Relaxed structures from a DFT study of RuAl (Pm-3m); under a constant hydrostatic pressure of 4 GPa, in tension along [100]

They can include metastable forms, forms that only their symmetry keeps from distorting, and reference structures, such as a clean host or a free molecule. Many lattices were held, and may come from another functional.

The crystal (RuAl), relaxed in r2SCAN with its tensile strain held at 1% and its other strains free, under a hydrostatic pressure of 4 GPa:
{"group": "P4/mmm", "cell": {"a": 2.954, "c": 2.993}, "sites": [["Al", "1d", 0.5, 0.5, 0.5], ["Ru", "1a", 0, 0, 0]]}

The crystal (RuAl), relaxed in r2SCAN with its tensile strain held at 2.5% and its other strains free, under a hydrostatic pressure of 4 GPa:
{"group": "P4/mmm", "cell": {"a": 2.941, "c": 3.038}, "sites": [["Al", "1d", 0.5, 0.5, 0.5], ["Ru", "1a", 0, 0, 0]]}

The crystal (RuAl), relaxed in r2SCAN with its tensile strain held at 5% and its other strains free, under a hydrostatic pressure of 4 GPa:
{"group": "P4/mmm", "cell": {"a": 2.919, "c": 3.112}, "sites": [["Al", "1d", 0.5, 0.5, 0.5], ["Ru", "1a", 0, 0, 0]]}

The crystal (RuAl), relaxed in r2SCAN with its tensile strain held at 7.5% and its other strains free, under a hydrostatic pressure of 4 GPa:
{"group": "P4/mmm", "cell": {"a": 2.899, "c": 3.186}, "sites": [["Al", "1d", 0.5, 0.5, 0.5], ["Ru", "1a", 0, 0, 0]]}

The crystal (RuAl), relaxed in r2SCAN with its tensile strain held at 10% and its other strains free, under a hydrostatic pressure of 4 GPa:
{"group": "P4/mmm", "cell": {"a": 2.88, "c": 3.26}, "sites": [["Al", "1d", 0.5, 0.5, 0.5], ["Ru", "1a", 0, 0, 0]]}

The crystal (RuAl), relaxed in r2SCAN with its tensile strain held at 12.5% and its other strains free, under a hydrostatic pressure of 4 GPa:
{"group": "P4/mmm", "cell": {"a": 2.862, "c": 3.334}, "sites": [["Al", "1d", 0.5, 0.5, 0.5], ["Ru", "1a", 0, 0, 0]]}

The crystal (RuAl), relaxed in r2SCAN with its tensile strain held at 15% and its other strains free, under a hydrostatic pressure of 4 GPa:
{"group": "P4/mmm", "cell": {"a": 2.844, "c": 3.408}, "sites": [["Al", "1d", 0.5, 0.5, 0.5], ["Ru", "1a", 0, 0, 0]]}

The crystal (RuAl), relaxed in r2SCAN with its tensile strain held at 17.5% and its other strains free, under a hydrostatic pressure of 4 GPa:
{"group": "P4/mmm", "cell": {"a": 2.821, "c": 3.482}, "sites": [["Al", "1d", 0.5, 0.5, 0.5], ["Ru", "1a", 0, 0, 0]]}

The crystal (RuAl), relaxed in r2SCAN with its tensile strain held at 20% and its other strains free, under a hydrostatic pressure of 4 GPa:
{"group": "P4/mmm", "cell": {"a": 2.791, "c": 3.556}, "sites": [["Al", "1d", 0.5, 0.5, 0.5], ["Ru", "1a", 0, 0, 0]]}

The crystal (RuAl), relaxed in r2SCAN with its tensile strain held at 18.75% and its other strains free, under a hydrostatic pressure of 4 GPa:
{"group": "P4/mmm", "cell": {"a": 2.806, "c": 3.519}, "sites": [["Al", "1d", 0.5, 0.5, 0.5], ["Ru", "1a", 0, 0, 0]]}

The crystal (RuAl), relaxed in r2SCAN with its tensile strain held at 18.12% and its other strains free, under a hydrostatic pressure of 4 GPa:
{"group": "P4/mmm", "cell": {"a": 2.814, "c": 3.501}, "sites": [["Al", "1d", 0.5, 0.5, 0.5], ["Ru", "1a", 0, 0, 0]]}

The crystal (RuAl), relaxed in r2SCAN with its tensile strain held at 16.37% and its other strains free, under a hydrostatic pressure of 4 GPa:
{"group": "P4/mmm", "cell": {"a": 2.833, "c": 3.449}, "sites": [["Al", "1d", 0.5, 0.5, 0.5], ["Ru", "1a", 0, 0, 0]]}

The crystal (RuAl), relaxed in PBEsol with its tensile strain held at 1% and its other strains free, under a hydrostatic pressure of 4 GPa:
{"group": "P4/mmm", "cell": {"a": 2.95, "c": 2.989}, "sites": [["Al", "1d", 0.5, 0.5, 0.5], ["Ru", "1a", 0, 0, 0]]}

The crystal (RuAl), relaxed in PBEsol with its tensile strain held at 2.5% and its other strains free, under a hydrostatic pressure of 4 GPa:
{"group": "P4/mmm", "cell": {"a": 2.936, "c": 3.034}, "sites": [["Al", "1d", 0.5, 0.5, 0.5], ["Ru", "1a", 0, 0, 0]]}

The crystal (RuAl), relaxed in PBEsol with its tensile strain held at 5% and its other strains free, under a hydrostatic pressure of 4 GPa:
{"group": "P4/mmm", "cell": {"a": 2.914, "c": 3.108}, "sites": [["Al", "1d", 0.5, 0.5, 0.5], ["Ru", "1a", 0, 0, 0]]}

The crystal (RuAl), relaxed in PBEsol with its tensile strain held at 7.5% and its other strains free, under a hydrostatic pressure of 4 GPa:
{"group": "P4/mmm", "cell": {"a": 2.893, "c": 3.182}, "sites": [["Al", "1d", 0.5, 0.5, 0.5], ["Ru", "1a", 0, 0, 0]]}

The crystal (RuAl), relaxed in PBEsol with its tensile strain held at 10% and its other strains free, under a hydrostatic pressure of 4 GPa:
{"group": "P4/mmm", "cell": {"a": 2.873, "c": 3.256}, "sites": [["Al", "1d", 0.5, 0.5, 0.5], ["Ru", "1a", 0, 0, 0]]}

The crystal (RuAl), relaxed in PBEsol with its tensile strain held at 12.5% and its other strains free, under a hydrostatic pressure of 4 GPa:
{"group": "P4/mmm", "cell": {"a": 2.854, "c": 3.33}, "sites": [["Al", "1d", 0.5, 0.5, 0.5], ["Ru", "1a", 0, 0, 0]]}

The crystal (RuAl), relaxed in PBEsol with its tensile strain held at 17.5% and its other strains free, under a hydrostatic pressure of 4 GPa:
{"group": "P4/mmm", "cell": {"a": 2.808, "c": 3.478}, "sites": [["Al", "1d", 0.5, 0.5, 0.5], ["Ru", "1a", 0, 0, 0]]}

The crystal (RuAl), relaxed in PBEsol with its tensile strain held at 16.25% and its other strains free, under a hydrostatic pressure of 4 GPa:
{"group": "P4/mmm", "cell": {"a": 2.822, "c": 3.441}, "sites": [["Al", "1d", 0.5, 0.5, 0.5], ["Ru", "1a", 0, 0, 0]]}

The crystal (RuAl), relaxed in PBEsol with its tensile strain held at 15% and its other strains free, under a hydrostatic pressure of 4 GPa:
{"group": "P4/mmm", "cell": {"a": 2.834, "c": 3.404}, "sites": [["Al", "1d", 0.5, 0.5, 0.5], ["Ru", "1a", 0, 0, 0]]}

The crystal (RuAl), relaxed in RPBE with its tensile strain held at 1% and its other strains free, under a hydrostatic pressure of 4 GPa:
{"group": "P4/mmm", "cell": {"a": 2.991, "c": 3.031}, "sites": [["Al", "1d", 0.5, 0.5, 0.5], ["Ru", "1a", 0, 0, 0]]}

The crystal (RuAl), relaxed in RPBE with its tensile strain held at 2.5% and its other strains free, under a hydrostatic pressure of 4 GPa:
{"group": "P4/mmm", "cell": {"a": 2.977, "c": 3.076}, "sites": [["Al", "1d", 0.5, 0.5, 0.5], ["Ru", "1a", 0, 0, 0]]}

The crystal (RuAl), relaxed in RPBE with its tensile strain held at 5% and its other strains free, under a hydrostatic pressure of 4 GPa:
{"group": "P4/mmm", "cell": {"a": 2.955, "c": 3.151}, "sites": [["Al", "1d", 0.5, 0.5, 0.5], ["Ru", "1a", 0, 0, 0]]}

The crystal (RuAl), relaxed in RPBE with its tensile strain held at 7.5% and its other strains free, under a hydrostatic pressure of 4 GPa:
{"group": "P4/mmm", "cell": {"a": 2.934, "c": 3.226}, "sites": [["Al", "1d", 0.5, 0.5, 0.5], ["Ru", "1a", 0, 0, 0]]}

The crystal (RuAl), relaxed in RPBE with its tensile strain held at 10% and its other strains free, under a hydrostatic pressure of 4 GPa:
{"group": "P4/mmm", "cell": {"a": 2.914, "c": 3.301}, "sites": [["Al", "1d", 0.5, 0.5, 0.5], ["Ru", "1a", 0, 0, 0]]}

The crystal (RuAl), relaxed in RPBE with its tensile strain held at 12.5% and its other strains free, under a hydrostatic pressure of 4 GPa:
{"group": "P4/mmm", "cell": {"a": 2.895, "c": 3.376}, "sites": [["Al", "1d", 0.5, 0.5, 0.5], ["Ru", "1a", 0, 0, 0]]}

The crystal (RuAl), relaxed in RPBE with its tensile strain held at 17.5% and its other strains free, under a hydrostatic pressure of 4 GPa:
{"group": "P4/mmm", "cell": {"a": 2.849, "c": 3.526}, "sites": [["Al", "1d", 0.5, 0.5, 0.5], ["Ru", "1a", 0, 0, 0]]}

The crystal (RuAl), relaxed in RPBE with its tensile strain held at 16.25% and its other strains free, under a hydrostatic pressure of 4 GPa:
{"group": "P4/mmm", "cell": {"a": 2.863, "c": 3.488}, "sites": [["Al", "1d", 0.5, 0.5, 0.5], ["Ru", "1a", 0, 0, 0]]}

The crystal (RuAl), relaxed in RPBE with its tensile strain held at 15% and its other strains free, under a hydrostatic pressure of 4 GPa:
{"group": "P4/mmm", "cell": {"a": 2.875, "c": 3.451}, "sites": [["Al", "1d", 0.5, 0.5, 0.5], ["Ru", "1a", 0, 0, 0]]}
